Relaxed structures from a DFT study of these cases:
- W on Ga's site with added H near the interface of amorphous HfO2 on amorphous InGa3Zn2O8
- W on Ga's site near the interface of amorphous HfO2 on amorphous InGa3Zn2O8

They can include metastable forms and reference structures, such as a clean host or a free molecule. Learned potentials proposed many of the starting structures, and made any amorphous part.

A periodic cell (Ga29HHf40In10O160WZn20, charge +2), relaxed in r2SCAN:
261
Lattice="11 0 0 0 11 0 0 0 25.96" pbc="T T T"
Ga 0.877 4.91 0.181
O 0.631 1.425 0.464
Ga 1.834 9.372 0.539
O 4.364 10.945 0.64
O 4.551 5.741 0.743
O 0.582 8.046 0.807
Zn 4.838 1.848 0.937
O 3.462 8.453 0.902
O 10.284 5.844 0.967
In 9.715 2.429 1.055
O 7.71 9.951 1.341
Zn 7.305 0.833 1.745
O 1.855 5.58 1.657
O 7.234 5.838 1.726
Zn 7.138 7.942 1.767
In 9.802 9.832 1.842
O 1.035 10.37 1.916
Zn 5.751 4.549 2.041
O 3.22 1.961 2.101
O 6.242 2.595 2.124
Ga 4.553 9.756 2.085
Ga 1.434 1.31 2.18
Zn 2.713 3.84 2.326
Ga 0.49 6.798 2.289
O 9.108 7.786 2.322
In 3.48 6.796 2.421
O 9.366 0.87 2.48
O 8.911 3.656 2.534
Ga 8.954 5.522 2.543
O 0.846 3.134 2.571
O 5.311 8.072 2.795
O 5.8 0.038 2.999
O 1.685 7.857 3.211
O 4.18 4.763 3.29
O 3.362 10.149 3.444
Zn 7.563 2.822 3.614
O 10.637 5.751 3.581
Zn 4.095 1.005 3.662
Ga 1.507 9.68 3.695
O 10.307 9.642 4.011
O 1.176 0.707 4.057
Ga 0.402 4.135 4.082
O 8.206 6.008 4.285
In 10.081 0.775 4.518
In 9.09 7.918 4.466
Ga 6.742 10.588 4.489
Ga 5.518 7.797 4.65
O 3.642 6.914 4.666
O 7.131 8.826 4.713
O 8.011 0.92 4.961
O 10.369 2.898 5.029
O 6.605 3.51 5.083
O 1.872 4.658 5.144
Ga 3.701 5.04 5.087
O 3.652 1.966 5.209
Ga 7.28 5.117 5.555
O 5.855 6.273 5.648
O 1.681 9.375 5.577
Ga 2.808 8.005 5.892
O 5.812 0.186 5.973
In 1.952 1.073 5.998
Zn 5.082 2.774 6.144
O 4.601 8.632 6.281
O 9.834 7.765 6.394
O 10.817 0.248 6.606
Zn 0.051 9.235 6.642
Ga 7.391 1.013 6.773
Ga 10.526 3.169 6.828
O 4.075 4.417 6.844
Zn 1.731 5.124 7.131
Ga 4.713 10.28 7.133
O 10.808 4.919 7.191
O 8.093 5.103 7.239
O 1.22 2.563 7.293
Zn 5.621 7.152 7.325
Ga 9.562 6.26 7.391
O 2.178 7.116 7.361
O 3.022 10.957 7.443
O 9.134 2.226 7.617
O 6.327 2.284 7.585
O 8.252 10.656 7.742
Ga 9.849 0.502 8.211
O 7.129 7.648 8.341
O 5.732 10.443 8.636
In 7.75 3.519 8.671
O 0.419 9.536 8.656
Ga 4.307 4.47 8.776
O 4.604 6.433 8.815
Ga 7.298 9.389 8.889
Ga 2.178 10.155 8.903
Zn 1.88 2.334 9.019
O 10.017 6.731 9.104
Ga 2.911 7.147 9.085
O 2.426 5.151 9.189
Zn 5.507 1.371 9.253
O 3.87 2.676 9.268
O 3.551 9.019 9.367
O 6.096 4.487 9.658
Ga 10.392 8.427 9.828
O 9.935 0.804 10.038
O 2.078 0.587 10.051
O 7.255 1.882 10.054
In 6.318 6.622 10.142
O 8.776 9.302 10.088
O 8.89 4.077 10.533
O 0.839 2.996 10.579
Ga 9.534 5.81 10.649
O 1.881 7.597 10.567
O 6.32 8.848 10.67
Ga 1.675 4.606 10.829
Ga 4.682 9.751 10.773
O 4.941 0.575 10.998
Ga 8.341 0.776 11.045
Zn 0.546 0.491 11.134
O 8.125 6.783 11.227
In 3.441 1.93 11.346
Zn 7.056 3.391 11.46
O 0.222 5.626 11.511
O 3.258 4.045 11.654
O 4.999 6.643 11.782
Ga 7.902 8.649 11.764
W 0.775 7.83 12.002
In 10.124 3.075 12.083
O 0.541 9.628 12.182
O 8.176 10.473 12.356
O 8.118 1.999 12.539
Ga 4.496 5.081 12.479
O 4.155 9.259 12.473
O 10.821 1.201 12.753
O 5.953 4.006 12.841
O 2.708 1.013 13.03
O 1.988 6.595 13.016
O 10.445 7.352 13.197
Zn 5.503 7.984 13.161
O 1.035 3.618 13.316
Zn 9.972 10.548 13.414
O 7.411 8.083 13.463
O 9.537 4.399 13.616
Hf 0.315 5.458 13.839
H 1.443 9.252 13.789
Zn 3.598 10.378 13.832
Hf 7.226 0.924 14.187
Hf 1.323 1.847 14.225
O 4.263 5.377 14.358
O 1.855 8.771 14.52
Zn 8.353 6.88 14.633
O 5.484 2.103 14.717
Hf 3.074 7.041 14.822
O 8.691 10.724 14.907
Hf 5.741 4.124 14.954
O 4.8 8.072 15.005
O 0.426 0.041 15.141
O 7.381 5.173 15.343
O 5.9 10.682 15.256
O 8.116 2.215 15.413
O 10.691 2.465 15.395
O 1.663 5.623 15.394
O 10.117 5.913 15.533
O 2.677 2.483 15.618
Hf 9.228 4.019 15.734
O 3.139 10.735 15.653
Hf 9.724 0.905 16.163
Hf 4.492 1.096 16.201
O 7.777 7.718 16.345
Hf 1.286 9.637 16.408
Hf 6.102 8.937 16.461
O 2.522 7.724 16.709
O 10.857 8.106 16.744
O 5.463 4.048 16.941
O 0.033 4.12 17.105
Hf 0.679 6.262 17.086
Hf 1.887 3.16 17.343
O 5.369 7.281 17.546
O 10.356 10.434 17.502
O 5.938 1.294 17.614
O 8.466 4.412 17.571
Hf 6.869 5.805 17.717
Hf 9.095 8.536 17.793
O 7.562 9.881 17.784
O 9.415 1.864 17.938
O 3.536 2.029 17.984
O 4.979 9.797 17.984
O 2.233 10.12 18.031
O 2.244 5.004 18.075
O 1.025 1.777 18.504
Hf 3.621 8.202 18.481
Hf 5.362 2.986 18.779
O 8.207 6.941 18.766
Hf 10.009 3.706 18.893
O 10.727 5.846 18.891
O 1.613 7.638 19.083
Hf 6.426 0.038 19.228
Hf 10.106 0.466 19.291
O 6.048 4.948 19.32
Hf 2.716 0.571 19.407
O 10.104 8.553 19.573
O 3.808 6.606 19.745
O 6.961 2.204 19.788
O 4.676 0.997 20.03
Hf 1.756 5.743 19.975
O 8.375 10.864 20.124
O 8.803 4.59 20.199
O 3.284 9.53 20.17
O 0.724 3.955 20.261
O 0.801 10.891 20.257
O 4.274 3.513 20.425
O 9.875 2.148 20.477
Hf 9.455 6.545 20.466
Hf 0.943 8.864 20.605
O 6.168 9.804 20.943
O 2.388 1.733 21.145
Hf 4.755 5.404 21.156
Hf 7.665 3.299 21.328
O 0.389 6.85 21.312
O 8.084 7.736 21.357
Hf 0.569 2.384 21.564
O 2.654 5.619 21.77
Hf 8.109 9.681 21.829
O 6.649 4.945 21.94
Hf 4.401 9.098 21.887
Hf 4.259 2.077 22.003
O 10.287 9.537 21.959
O 5.324 7.226 22.055
O 2.297 8.478 22.185
O 9.134 5.69 22.435
O 4.237 0.022 22.531
O 6.273 2.18 22.504
O 4.268 4.02 22.893
O 8.747 2.848 22.975
Hf 7.252 6.7 22.951
Hf 1.653 6.802 23.109
O 0.516 3.547 23.162
O 0.436 0.998 23.258
O 7.236 8.733 23.512
O 8.678 10.811 23.51
Hf 10.671 10.208 23.774
Hf 9.658 4.443 23.919
O 0.329 8.25 23.985
O 4.287 8.963 24.035
O 3.191 1.781 24.051
Hf 7.146 2.2 24.41
O 3.128 6.373 24.421
O 0.325 5.838 24.527
O 5.824 5.961 24.473
Hf 3.938 10.907 24.559
O 6.087 0.339 24.67
Hf 1.291 2.215 24.703
O 8.529 6.519 24.711
Hf 4.171 4.49 24.783
O 1.917 10.374 24.973
O 8.068 3.909 25.123
Hf 7.505 9.986 25.17
Hf 4.666 7.476 25.348
O 5.462 3.018 25.392
Hf 10.198 7.402 25.418
O 10.701 3.533 25.548
O 9.613 9.444 25.527
O 2.363 3.851 25.552
Zn 7.224 5.486 25.819
O 8.224 1.246 25.893
O 6.337 8.373 25.953

A periodic cell (Ga29HHf40In10O160WZn20, charge +2), relaxed in r2SCAN:
261
Lattice="11 0 0 0 11 0 0 0 25.96" pbc="T T T"
O 6.298 8.379 0.011
Ga 0.869 4.839 0.198
O 0.633 1.318 0.361
Ga 1.817 9.346 0.543
O 4.526 5.726 0.733
O 4.263 10.971 0.659
O 0.532 8.05 0.831
O 3.449 8.438 0.912
Zn 4.772 1.869 0.978
O 10.278 5.823 0.957
In 9.747 2.418 1.084
O 7.706 9.945 1.333
Zn 7.29 0.837 1.71
O 1.836 5.492 1.689
O 7.192 5.843 1.712
Zn 7.09 7.951 1.782
In 9.796 9.796 1.828
O 1.05 10.354 1.937
Ga 1.411 1.272 2.11
O 6.228 2.596 2.136
Zn 5.717 4.552 2.058
Ga 4.494 9.745 2.084
O 3.162 2.002 2.171
Ga 0.517 6.765 2.277
O 9.042 7.765 2.341
O 0.605 3.012 2.376
O 9.356 0.843 2.469
Ga 8.909 5.594 2.522
In 3.475 6.735 2.455
O 8.926 3.706 2.559
Zn 2.63 3.813 2.693
O 5.238 8.046 2.851
O 5.771 0.024 2.955
O 1.72 7.838 3.173
O 4.252 4.846 3.367
O 3.355 10.137 3.49
Zn 7.561 2.853 3.599
O 10.602 5.785 3.57
Zn 4.07 0.984 3.68
Ga 1.512 9.648 3.728
Ga 0.164 4.048 3.87
O 10.317 9.62 4.003
O 1.173 0.732 4.069
O 8.193 6.021 4.298
Ga 6.75 10.592 4.425
In 10.086 0.775 4.499
In 9.082 7.918 4.492
O 1.895 4.236 4.582
Ga 5.475 7.818 4.69
O 7.112 8.837 4.7
O 8.016 0.919 4.914
O 3.491 6.838 4.85
O 10.256 2.942 5.035
O 6.672 3.495 5.132
Ga 3.488 4.987 5.146
O 3.699 1.962 5.235
Ga 7.248 5.147 5.556
O 1.63 9.298 5.601
O 5.892 6.361 5.7
O 5.828 0.203 5.913
In 1.918 1.255 5.981
Zn 5.096 2.85 6.132
Ga 2.776 7.992 6.057
O 4.588 8.634 6.329
O 9.746 7.878 6.475
O 10.823 0.309 6.595
Ga 7.387 1.059 6.702
Zn 0.011 9.313 6.663
Ga 10.476 3.384 6.795
O 4.088 4.449 6.84
Ga 4.711 10.339 7.056
O 1.112 2.677 7.29
O 10.508 5.129 7.335
O 7.924 5.183 7.31
O 3.019 0.006 7.387
Zn 5.689 7.176 7.385
O 6.301 2.269 7.577
O 9.107 2.335 7.558
Ga 9.125 6.599 7.633
O 2.117 7.366 7.668
O 8.265 10.736 7.724
Zn 1.047 5.809 8.053
Ga 9.838 0.662 8.158
O 7.398 7.618 8.258
O 5.743 10.377 8.571
In 7.71 3.543 8.66
Ga 4.265 4.539 8.739
O 0.442 9.669 8.687
Ga 7.352 9.409 8.818
O 4.622 6.532 8.864
Ga 2.215 10.247 8.867
Zn 1.826 2.439 8.986
Zn 5.507 1.385 9.182
O 3.803 2.752 9.206
O 10.225 6.95 9.254
Ga 2.976 7.291 9.361
O 2.387 5.37 9.463
O 3.513 9.098 9.49
O 6.041 4.509 9.619
Ga 10.461 8.723 9.934
O 2.037 0.659 10.019
O 9.893 0.911 10.003
O 7.22 1.929 10.046
O 8.752 9.425 10.111
In 6.368 6.544 10.192
O 8.889 4.133 10.475
O 6.338 8.736 10.531
O 0.904 3.035 10.594
Ga 9.618 5.825 10.68
Ga 4.787 9.759 10.742
O 1.675 7.751 10.754
O 4.936 0.575 10.871
Zn 0.475 0.353 11.043
Ga 8.289 0.767 11
Ga 1.739 4.595 11.094
In 3.432 1.904 11.25
O 8.216 6.849 11.172
Zn 7.168 3.358 11.486
O 0.15 5.444 11.637
O 3.39 3.982 11.664
Ga 7.869 8.714 11.739
O 10.899 9.423 11.686
O 5.086 6.571 11.841
In 10.202 3.022 11.997
O 7.694 10.559 12.281
O 4.294 9.17 12.418
H 1.916 9.741 12.411
O 8.309 1.991 12.474
Ga 4.605 4.994 12.53
W 1.39 8.117 12.531
O 10.967 1.133 12.725
O 6.084 3.958 12.858
O 2.887 0.988 13.002
O 2.311 6.462 12.975
Zn 5.611 7.927 13.193
O 1.212 3.618 13.28
O 10.854 7.509 13.277
O 7.536 8.05 13.433
Zn 10.263 10.387 13.419
O 9.698 4.239 13.663
Zn 3.561 10.272 13.72
Hf 0.344 5.436 13.815
Hf 7.335 0.758 14.102
Hf 1.461 1.829 14.118
O 2.101 8.53 14.307
O 4.363 5.188 14.412
O 5.634 1.98 14.712
Zn 8.357 6.824 14.674
O 8.879 10.642 14.749
Hf 3.253 6.854 14.915
Hf 5.874 3.978 14.976
O 4.95 7.914 15.018
O 0.55 10.884 15.036
O 8.332 2.117 15.312
O 7.497 5.064 15.274
O 6.057 10.575 15.256
O 1.683 5.545 15.382
O 2.846 2.335 15.543
O 10.123 5.907 15.465
O 0.055 2.371 15.565
O 3.274 10.535 15.584
Hf 9.291 3.953 15.754
Hf 9.867 0.836 16.097
Hf 4.551 0.988 16.157
O 7.816 7.673 16.343
Hf 1.466 9.496 16.261
Hf 6.146 8.877 16.504
O 2.615 7.637 16.707
O 10.944 8.068 16.699
O 5.55 4.006 16.96
O 10.988 4.145 17.092
Hf 0.7 6.206 17.086
Hf 1.813 3.045 17.176
O 10.284 10.377 17.459
O 5.94 1.233 17.598
O 8.462 4.363 17.564
O 5.396 7.212 17.588
Hf 6.87 5.727 17.803
Hf 9.144 8.486 17.768
O 7.569 9.789 17.821
O 9.46 1.837 17.855
O 3.517 1.972 17.92
O 2.208 10.087 17.939
O 2.212 4.867 18.034
O 4.977 9.743 17.982
O 1.026 1.741 18.449
Hf 3.646 8.125 18.508
Hf 5.318 2.91 18.772
O 8.223 6.896 18.772
Hf 10.007 3.673 18.896
O 10.729 5.81 18.888
O 1.629 7.564 19.049
Hf 10.083 0.422 19.233
Hf 6.422 10.986 19.234
Hf 2.698 0.537 19.346
O 6.058 4.864 19.375
O 10.122 8.502 19.552
O 3.803 6.505 19.726
O 6.934 2.144 19.774
Hf 1.759 5.66 19.95
O 4.652 0.953 19.992
O 3.256 9.478 20.137
O 8.374 10.827 20.118
O 8.798 4.548 20.206
O 0.783 10.838 20.187
O 0.698 3.907 20.262
O 9.864 2.097 20.424
O 4.252 3.461 20.429
Hf 9.457 6.511 20.472
Hf 0.951 8.816 20.577
O 6.157 9.772 20.936
O 2.368 1.675 21.101
Hf 4.734 5.343 21.193
Hf 7.617 3.265 21.314
O 0.396 6.805 21.288
O 8.084 7.711 21.353
Hf 0.544 2.311 21.532
O 2.635 5.565 21.761
Hf 8.112 9.654 21.826
Hf 4.384 9.063 21.888
O 10.295 9.496 21.947
Hf 4.224 2.031 22.004
O 6.635 4.91 21.968
O 5.307 7.194 22.029
O 2.294 8.433 22.167
O 9.127 5.679 22.443
O 6.239 2.14 22.499
O 4.228 10.983 22.521
O 8.717 2.809 22.942
O 4.252 3.982 22.903
Hf 7.238 6.683 22.951
O 0.472 3.497 23.116
Hf 1.634 6.757 23.099
O 0.44 0.944 23.213
O 7.203 8.716 23.5
O 8.682 10.77 23.506
Hf 10.682 10.162 23.769
Hf 9.649 4.392 23.89
O 3.168 1.727 24.014
O 0.321 8.2 23.971
O 4.285 8.934 24.024
Hf 7.111 2.187 24.414
O 3.112 6.358 24.41
O 0.314 5.788 24.523
O 5.803 5.959 24.467
Hf 3.918 10.872 24.559
O 6.068 0.308 24.697
Hf 1.269 2.189 24.656
O 8.495 6.544 24.716
Hf 4.147 4.475 24.796
O 1.909 10.283 24.939
O 8.027 3.915 25.069
Hf 7.5 9.957 25.161
O 5.426 2.991 25.404
Hf 10.192 7.354 25.406
Hf 4.643 7.455 25.356
O 10.676 3.49 25.524
O 2.332 3.823 25.477
O 9.607 9.409 25.519
Zn 7.205 5.478 25.81
O 8.214 1.263 25.889

A periodic cell (Ga29HHf40In10O160WZn20, charge +1, net moment 1 μB), relaxed in r2SCAN:
261
Lattice="11 0 0 0 11 0 0 0 25.96" pbc="T T T"
O 6.319 8.378 0
Ga 0.855 4.917 0.19
O 0.591 1.416 0.453
Ga 1.812 9.36 0.54
O 4.358 10.953 0.634
O 4.524 5.741 0.742
O 0.595 8.004 0.775
Zn 4.816 1.86 0.939
O 3.449 8.46 0.901
In 9.662 2.438 1.031
O 10.252 5.844 0.967
O 7.674 9.959 1.353
O 1.828 5.578 1.666
O 7.202 5.849 1.72
Zn 7.272 0.845 1.768
Zn 7.103 7.946 1.781
In 9.761 9.834 1.871
O 0.983 10.35 1.907
O 3.179 1.967 2.074
O 6.206 2.607 2.141
Zn 5.725 4.56 2.063
Ga 4.541 9.762 2.082
Ga 1.392 1.317 2.164
Zn 2.68 3.84 2.336
Ga 0.462 6.806 2.287
O 9.084 7.796 2.318
In 3.455 6.799 2.434
O 9.332 0.879 2.461
O 8.868 3.66 2.515
Ga 8.919 5.523 2.538
O 0.804 3.146 2.562
O 5.273 8.075 2.811
O 5.77 0.049 3.004
O 1.665 7.868 3.193
O 4.144 4.767 3.291
O 3.336 10.179 3.418
Zn 4.074 1.033 3.646
Zn 7.534 2.851 3.641
O 10.595 5.777 3.578
Ga 1.508 9.694 3.679
O 1.137 0.727 4.017
Ga 0.347 4.152 4.066
O 10.239 9.646 4.068
O 8.153 5.993 4.27
In 10.031 0.834 4.487
In 9.014 7.898 4.477
Ga 6.704 10.609 4.506
O 3.603 6.899 4.685
Ga 5.466 7.818 4.681
O 7.083 8.845 4.71
O 7.958 0.955 4.952
O 10.265 2.97 5.01
O 6.602 3.534 5.124
O 1.813 4.66 5.135
Ga 3.649 5.021 5.092
O 3.63 2.021 5.173
O 1.644 9.37 5.541
Ga 7.255 5.152 5.604
O 5.867 6.342 5.701
Ga 2.74 7.985 5.91
O 5.787 0.192 6.002
In 1.904 1.165 5.954
Zn 5.068 2.777 6.163
O 4.531 8.636 6.292
O 9.731 7.786 6.429
Zn 10.907 9.326 6.402
O 10.744 0.361 6.495
Ga 7.391 1.053 6.785
Ga 10.402 3.208 6.821
O 4.111 4.436 6.811
Zn 1.623 5.093 7.104
Ga 4.633 10.303 7.105
O 1.137 2.649 7.226
O 10.697 4.945 7.277
O 8.041 5.154 7.302
O 2.042 7.106 7.346
Zn 5.552 7.162 7.39
O 2.942 10.987 7.379
Ga 9.502 6.326 7.505
O 9.047 2.212 7.616
O 6.271 2.252 7.62
O 8.188 10.659 7.784
Ga 9.845 0.468 8.192
O 7.096 7.658 8.4
O 0.165 9.732 8.416
In 7.659 3.524 8.699
O 5.576 10.336 8.683
Ga 4.254 4.452 8.761
Ga 1.991 10.197 8.782
Zn 1.8 2.397 8.944
O 4.512 6.475 8.878
Ga 7.215 9.408 8.909
O 2.364 5.04 9.015
Ga 2.764 7.086 9.077
O 3.821 2.632 9.172
O 10.083 6.855 9.236
Zn 5.411 1.343 9.298
O 3.242 8.952 9.295
O 6.013 4.521 9.619
Ga 10.323 8.632 9.686
O 1.879 0.598 9.936
O 9.856 0.848 10.049
O 7.122 1.893 10.125
In 6.266 6.599 10.18
O 8.683 9.37 10.185
O 8.824 4.099 10.488
Ga 4.476 9.679 10.598
O 1.094 3.005 10.657
Ga 9.506 5.821 10.723
Ga 1.728 4.809 10.791
O 1.913 6.962 10.755
O 6.132 8.793 10.764
O 4.659 0.465 10.93
O 0.557 9.126 10.959
Zn 0.409 0.181 11.089
Ga 8.267 0.795 11.062
In 3.211 1.951 11.227
O 8.101 6.843 11.245
Zn 7.155 3.377 11.53
O 3.357 4.121 11.477
O 0.043 5.216 11.595
Ga 7.794 8.743 11.801
In 10.292 3.043 11.96
O 5.129 6.588 11.969
O 3.271 9.105 12.087
W 1.59 8.077 12.338
O 7.66 10.594 12.35
O 8.354 2.032 12.517
Ga 4.49 5 12.544
O 0.034 1.124 12.746
O 5.996 3.955 12.854
O 2.895 0.99 13.046
O 0.016 7.4 13
H 0.844 9.648 13.011
O 2.389 6.415 13.09
O 1.336 3.636 13.371
Zn 5.915 7.513 13.394
O 7.705 8.105 13.547
O 9.809 4.221 13.709
Zn 3.418 10.212 13.669
Zn 10.524 10.407 13.67
Hf 0.459 5.447 13.777
Hf 7.427 0.774 14.138
Hf 1.507 1.876 14.159
O 2.131 8.506 14.344
O 4.419 5.216 14.457
O 5.719 1.999 14.74
Zn 8.56 6.881 14.751
O 8.999 10.697 14.808
Hf 5.945 4.004 14.958
Hf 3.278 6.866 14.951
O 4.988 7.992 14.967
O 7.566 5.099 15.208
O 6.157 10.609 15.309
O 0.657 10.998 15.261
O 8.406 2.163 15.37
O 1.737 5.542 15.448
O 10.219 5.984 15.447
O 2.913 2.336 15.579
O 0.117 2.438 15.64
O 3.404 10.496 15.562
Hf 9.358 4.004 15.732
Hf 4.603 1.012 16.14
Hf 9.917 0.912 16.196
Hf 1.59 9.489 16.245
O 7.846 7.699 16.386
Hf 6.175 8.912 16.527
O 10.982 8.154 16.738
O 2.66 7.642 16.762
O 5.619 4.05 16.966
O 0.012 4.219 17.122
Hf 0.73 6.265 17.091
Hf 1.835 3.096 17.177
O 5.948 1.261 17.625
O 8.502 4.453 17.553
O 5.402 7.238 17.573
O 10.172 10.443 17.579
Hf 6.897 5.769 17.824
Hf 9.163 8.543 17.813
O 9.474 1.918 17.937
O 3.537 2.029 17.948
O 7.548 9.796 17.881
O 2.264 10.141 17.94
O 4.998 9.764 18.022
O 2.231 4.902 18.082
O 1.045 1.811 18.476
Hf 3.677 8.164 18.538
Hf 5.333 2.96 18.767
O 8.224 6.951 18.817
Hf 10.024 3.745 18.906
O 10.753 5.875 18.909
O 1.653 7.619 19.084
Hf 6.412 0.016 19.256
Hf 10.068 0.49 19.316
Hf 2.696 0.597 19.348
O 6.062 4.914 19.393
O 10.134 8.527 19.599
O 6.939 2.189 19.785
O 3.831 6.555 19.757
O 4.65 0.986 20.021
Hf 1.773 5.71 19.965
O 8.786 4.604 20.197
O 3.259 9.516 20.168
O 0.797 10.88 20.197
O 8.356 10.877 20.163
O 0.69 3.976 20.312
O 4.263 3.5 20.433
O 9.852 2.175 20.501
Hf 9.473 6.557 20.486
Hf 0.969 8.863 20.597
O 6.155 9.8 20.974
O 2.363 1.729 21.129
Hf 4.751 5.373 21.203
Hf 7.653 3.296 21.313
O 0.409 6.855 21.318
O 8.096 7.746 21.383
Hf 0.555 2.392 21.579
O 2.648 5.612 21.779
Hf 4.382 9.094 21.904
Hf 8.106 9.687 21.856
Hf 4.234 2.064 21.996
O 6.65 4.934 21.983
O 10.291 9.569 21.96
O 5.32 7.224 22.061
O 2.294 8.481 22.204
O 9.142 5.694 22.439
O 4.207 0.017 22.531
O 6.253 2.171 22.489
O 4.253 4.008 22.904
O 8.717 2.857 22.979
Hf 7.25 6.703 22.96
Hf 1.633 6.798 23.11
O 0.501 3.551 23.177
O 0.426 1.002 23.263
O 7.241 8.73 23.537
O 8.674 10.817 23.529
Hf 10.667 10.21 23.786
Hf 9.636 4.447 23.931
O 0.295 8.245 23.975
O 4.279 8.963 24.041
O 3.169 1.776 24.054
Hf 7.118 2.195 24.398
O 3.118 6.374 24.418
O 0.31 5.839 24.532
O 5.81 5.96 24.481
O 6.065 0.335 24.647
Hf 3.917 10.907 24.563
Hf 1.273 2.222 24.709
O 8.517 6.48 24.712
Hf 4.151 4.494 24.796
O 1.895 10.362 24.972
O 8.063 3.881 25.153
Hf 7.489 9.999 25.19
O 5.445 3.017 25.386
Hf 10.172 7.404 25.42
Hf 4.652 7.475 25.358
O 9.595 9.438 25.542
O 10.688 3.537 25.552
O 2.344 3.856 25.556
Zn 7.2 5.46 25.824
O 8.18 1.228 25.889
